Relaxed surfaces of La3Ir2 (R-3)

Miller indices refer to the conventional cell with roughly a = 8.7 Å, c = 17.1 Å. A slab's termination, or an adsorbate's site, needn't be the most stable one. Unless it was free, the lattice is the bulk crystal's, which may come from another functional.

A (10-11) slab (12 Ir and 18 La atoms), relaxed in PBEsol:
30
Lattice="7.6374 0 0 -2.5499 7.1992 0 0 0 28.3486" pbc="T T F"
La 3.796 0.195 8.028
Ir 5.805 2.063 8.078
La 3.682 3.917 8.468
La 7.535 0.09 9.197
La -0.09 3.896 9.544
Ir 2.185 1.829 9.747
Ir 2.33 5.897 10.166
La 5.064 1.785 10.832
Ir 5.204 4.89 10.906
La -0.078 6.88 11.738
Ir 0.242 1.802 11.902
La 2.51 3.663 12.078
La 3.905 6.73 12.979
La 6.192 3.67 13.493
Ir 4.123 1.312 13.608
Ir 3.502 4.094 14.741
La 1.433 1.736 14.855
La 1.17 5.875 15.37
La 5.115 1.743 16.271
Ir -0.254 3.604 16.446
La 5.154 5.725 16.61
Ir 2.421 0.516 17.443
La 2.562 3.62 17.517
Ir 2.745 6.708 18.183
Ir 5.44 3.577 18.602
La 0.078 1.51 18.805
La 0.09 5.316 19.151
La 3.943 1.489 19.881
Ir 1.821 3.343 20.271
La 3.829 5.211 20.321

A (11-20) slab (36 Ir and 54 La atoms), relaxed in PBEsol:
90
Lattice="11.6637 0 0 3.3234 14.9089 0 0 0 28.8631" pbc="T T F"
La 11.462 10.257 7.888
La 9.964 2.882 8.038
La 2.027 6.511 7.954
La 9.828 6.951 8.887
La 11.685 14.451 8.957
Ir 11.687 4.817 9.147
La 6.238 5.07 9.05
Ir 13.146 12.091 9.06
La 8.003 12.478 9.095
Ir 4.106 7.06 9.613
Ir 6.197 14.787 9.594
Ir 9.456 9.851 9.723
La 1.61 2.412 9.784
Ir 7.833 2.528 9.756
Ir 12.194 8.315 9.794
La 3.067 9.756 9.833
La 5.142 1.464 9.998
La 6.698 8.924 10.044
Ir 10.512 1.269 10.321
La 3.593 13.679 10.302
Ir 4.016 4.265 10.578
Ir 5.734 11.613 10.59
Ir 9.617 13.825 11.138
Ir 7.88 6.408 11.163
La 11.512 11.598 11.183
La 9.875 4.148 11.283
La 1.689 6.042 11.27
La 8.282 0.75 12.225
La 6.604 3.748 12.209
La 10.007 8.264 12.178
La 6.645 14.187 12.232
La 5.004 6.764 12.289
La 8.28 11.157 12.297
Ir 5.402 1.093 13.152
La 3.383 3.269 13.221
Ir 7.019 8.649 13.177
La 4.959 10.847 13.212
La 11.602 1.343 13.334
La 13.25 8.859 13.529
Ir 9.204 3.302 13.923
Ir 10.899 10.762 13.879
Ir 2.819 6.21 14.128
Ir 4.469 13.688 14.108
La 8.193 6.101 14.261
La 13.487 12.652 14.433
La 9.825 13.438 14.43
La 11.795 5.081 14.602
Ir 5.506 4.972 14.735
Ir 7.178 12.402 14.756
Ir 10.784 7.88 14.94
Ir 9.089 0.42 14.984
La 6.738 2.322 15.334
La 8.386 9.839 15.529
La 4.942 7.912 15.643
La 3.365 0.334 15.651
Ir 1.305 2.533 15.687
Ir 2.922 10.088 15.711
La 0.045 0.025 16.566
La 3.321 4.417 16.574
La 11.706 10.432 16.638
La 5.003 11.904 16.631
La 9.981 2.917 16.685
La 1.72 7.434 16.654
La 6.635 5.14 17.593
La 10.113 7.033 17.58
Ir 12.108 4.774 17.7
Ir 13.694 12.266 17.725
La 11.799 14.493 17.68
Ir 4.308 6.917 18.285
Ir 5.914 14.478 18.273
Ir 9.476 9.913 18.543
La 8.054 12.411 18.561
La 1.626 2.258 18.819
La 3.182 9.718 18.865
La 5.257 1.426 19.03
Ir 10.532 1.331 19.14
Ir 7.794 2.866 19.069
Ir 12.155 8.654 19.107
La 6.714 8.77 19.079
Ir 4.219 4.122 19.25
Ir 5.451 11.304 19.269
Ir 8.301 6.365 19.716
La 2.087 6.112 19.813
La 3.645 13.613 19.768
Ir 10.166 14 19.803
La 11.626 11.64 19.906
La 10.16 4.231 19.976
La 10.024 8.299 20.825
La 6.297 4.671 20.91
La 8.526 0.925 20.975

A (0001) slab (24 Ir and 36 La atoms), relaxed in PBEsol:
60
Lattice="8.8154 0 0 0 15.2687 0 0 0 27.0288" pbc="T T F"
La 8.787 15.259 7.797
La 2.506 9.918 9.047
La 3.384 4.857 9.076
La 7.44 8.1 9.122
La 3.173 0.624 9.246
La 6.686 2.481 9.32
La 7.74 12.152 9.278
Ir 0.871 2.231 9.387
Ir 1.503 13.419 9.37
Ir 6.419 14.894 9.419
Ir 6.005 5.464 9.643
Ir 1.706 7.354 9.616
Ir 5.517 10.121 9.642
La 4.379 12.748 10.034
La 0.048 5.049 10.11
La 4.413 7.652 10.989
La 0.01 15.26 11.19
Ir 3.409 10.326 11.808
Ir 7.863 2.701 11.938
Ir 2.579 5.448 11.867
Ir 7.214 7.154 11.859
Ir 6.96 13.076 11.881
Ir 2.843 14.742 11.893
La 2.125 2.633 12.214
La 1.095 8.198 12.25
La 1.23 12.117 12.211
La 5.489 0.509 12.256
La 5.569 4.509 12.294
La 6.538 10.224 12.293
La 0.003 5.114 13.531
La 4.405 12.699 13.497
La 6.685 7.59 14.736
La 7.655 13.304 14.734
La 7.734 2.036 14.773
La 3.178 5.697 14.818
La 3.313 9.616 14.779
La 2.283 15.181 14.815
Ir 1.564 3.072 15.136
Ir 6.264 4.738 15.148
Ir 5.36 15.113 15.091
Ir 0.999 7.488 15.221
Ir 6.009 10.659 15.169
Ir 1.828 12.365 15.162
La 4.398 2.553 15.839
La 8.81 10.162 16.04
La 4.36 12.765 16.919
La 0.029 5.065 16.995
Ir 7.706 7.692 17.387
Ir 2.702 10.459 17.413
Ir 7.219 12.35 17.386
Ir 3.537 0.313 17.642
Ir 6.804 2.92 17.61
La 6.537 0.064 17.709
Ir 2.905 4.394 17.658
La 1.235 1.92 17.782
La 5.483 5.662 17.751
La 5.783 9.713 17.907
La 1.901 7.896 17.982
La 1.023 12.957 17.953
La 4.436 2.555 19.231

A (21-31) slab (24 Ir and 36 La atoms), relaxed in PBEsol:
60
Lattice="7.6374 0 0 0.0122 17.6361 0 0 0 25.646" pbc="T T F"
La 5.173 0.529 7.904
La 2.383 8.748 7.961
Ir 2.547 11.605 8.146
La 1.367 4.584 8.241
Ir 7.253 2.176 8.263
La 4.049 14.176 8.305
Ir 6.5 15.75 8.318
La 5.248 10.861 8.415
La 1.162 17.433 8.744
La 6.242 7.545 8.891
La 0.239 13.24 8.956
La 5.056 3.979 9.105
Ir 2.683 2.239 9.188
Ir 0.342 9.878 9.335
Ir 3.419 6.399 9.43
Ir 4.272 8.927 10.482
Ir 5.219 13.027 10.518
Ir 7.331 5.384 10.578
La 2.695 11.36 10.851
La 7.588 2.273 10.976
La 6.328 15.868 11.023
La 1.401 7.667 11.209
La 2.507 4.428 11.507
La 3.636 1.14 11.566
La 6.476 10.596 11.655
Ir 0.265 13.26 11.844
La 2.571 15.011 11.784
Ir 1.037 17.419 11.972
Ir 5.309 3.583 12.14
La 5.081 6.551 12.063
Ir 4.89 16.26 13.506
La 5.118 13.292 13.583
Ir 1.525 2.423 13.674
Ir 2.297 6.583 13.802
La 7.629 4.832 13.862
La 3.723 9.247 13.99
La 6.551 1.067 14.08
La 0.055 15.415 14.139
La 1.161 12.175 14.437
La 3.871 3.975 14.623
La 2.612 17.57 14.67
La 7.505 8.483 14.795
Ir 4.98 6.816 15.128
Ir 2.868 14.459 15.068
Ir 5.928 10.916 15.164
Ir 6.78 13.443 16.216
Ir 2.22 9.965 16.311
La 5.144 15.864 16.541
Ir 7.517 17.604 16.458
La 2.323 6.603 16.69
La 3.958 12.297 16.755
La 1.4 2.41 16.902
La 4.951 8.982 17.231
Ir 3.7 4.093 17.328
La 6.15 5.667 17.341
Ir 2.934 0.031 17.383
La 1.195 15.259 17.404
Ir 0.015 8.238 17.5
La 5.014 1.678 17.742
La 0.179 11.094 17.685
